Relaxed point defects in ScZnZr2N2 (P63/mmc)

Each is one defect in a periodic cell, named by the atoms that it adds and removes. Nearby atoms may have rearranged, and its site needn't be the most stable one. Unless it was free, the lattice is the bulk crystal's, which may come from another functional.

One N vacancy (N35Sc18Zn18Zr36, net moment 0.9 μB), relaxed in r2SCAN:
107
Lattice="-9.7836 0 0 4.8918 -8.4729 0 0 0 19.0522" pbc="T T T"
Sc 0 -5.663 0.009
Sc -8.14 -2.817 0.009
Sc -1.643 -2.817 0.009
N -3.247 -7.539 1.324
N 0 -7.515 1.328
N 3.247 -7.539 1.324
N -4.892 -4.691 1.324
N -1.647 -4.717 1.332
N 1.647 -4.717 1.332
N -6.537 -1.891 1.328
N -3.247 -1.891 1.328
N 0 -1.864 1.332
Zr -4.892 -6.59 2.431
Zr 0 -3.766 2.442
Zr -4.892 -0.941 2.43
Zr -1.633 -6.591 2.564
Zr 1.633 -6.591 2.564
Zr -6.521 -3.767 2.564
Zr -3.263 -3.767 2.564
Zr -8.154 -0.939 2.564
Zr -1.63 -0.939 2.564
Zn -4.892 -8.261 4.761
Zn -6.339 -5.755 4.761
Zn -3.445 -5.755 4.761
Zn 0 -5.456 4.757
Zn -1.463 -2.921 4.757
Zn 1.463 -2.921 4.757
Zn -4.892 -2.608 4.755
Zn -6.335 -0.108 4.755
Zn -3.448 -0.108 4.755
Zr -1.625 -6.599 6.947
Zr 1.625 -6.599 6.947
Zr -6.517 -3.757 6.947
Zr -3.266 -3.757 6.947
Zr -8.143 -0.941 6.947
Zr -1.641 -0.941 6.947
Zr -4.892 -6.59 7.103
Zr 0 -3.766 7.074
Zr -4.892 -0.941 7.094
N -3.251 -7.537 8.214
N 0 -7.516 8.2
N 3.251 -7.537 8.214
N -4.892 -4.695 8.214
N -1.65 -4.718 8.201
N 1.65 -4.718 8.201
N -6.536 -1.89 8.2
N -3.248 -1.89 8.2
N 0 -1.861 8.201
Sc -1.655 -8.459 9.53
Sc 1.655 -8.459 9.53
Sc 0 -5.664 9.509
Sc -3.202 -5.615 9.487
Sc 3.202 -5.615 9.487
Sc -4.892 -2.852 9.53
Sc -8.139 -2.816 9.509
Sc -1.644 -2.816 9.509
Sc 0 -0.068 9.487
N 0 -3.766 10.837
N -1.642 -6.592 10.857
N 1.642 -6.592 10.857
N -6.515 -3.774 10.857
N -3.269 -3.774 10.857
N -8.157 -0.93 10.857
N -4.892 -0.941 10.855
N -1.627 -0.93 10.857
Zr 0 -7.535 12.034
Zr -1.638 -4.711 12
Zr 1.638 -4.711 12
Zr -6.519 -1.881 12.034
Zr -3.264 -1.881 12.034
Zr 0 -1.875 12
Zr -3.228 -7.551 12.15
Zr 3.228 -7.551 12.15
Zr -4.892 -4.668 12.15
Zn -3.121 -5.568 14.306
Zn 0 -5.638 14.28
Zn 3.121 -5.568 14.306
Zn -1.621 -2.83 14.28
Zn 1.621 -2.83 14.28
Zn -4.892 -2.715 14.297
Zn 0 -0.162 14.306
Zn -6.428 -0.055 14.297
Zn -3.356 -0.055 14.297
Zr -3.257 -7.534 16.502
Zr 0 -7.529 16.538
Zr 3.257 -7.534 16.502
Zr -4.892 -4.702 16.502
Zr -6.524 -1.884 16.538
Zr -3.259 -1.884 16.538
Zr -1.621 -4.702 16.562
Zr 1.621 -4.702 16.562
Zr 0 -1.894 16.562
N -4.892 -6.59 17.687
N -1.637 -6.594 17.732
N 1.637 -6.594 17.732
N -6.516 -3.769 17.732
N -3.268 -3.769 17.732
N -8.152 -0.934 17.732
N -4.892 -0.941 17.729
N -1.631 -0.934 17.732
N 0 -3.766 17.75
Sc -1.643 -8.466 19.048
Sc 1.643 -8.466 19.048
Sc -3.256 -5.646 19.044
Sc 3.256 -5.646 19.044
Sc -4.892 -2.838 19.048
Sc 0 -0.006 19.044
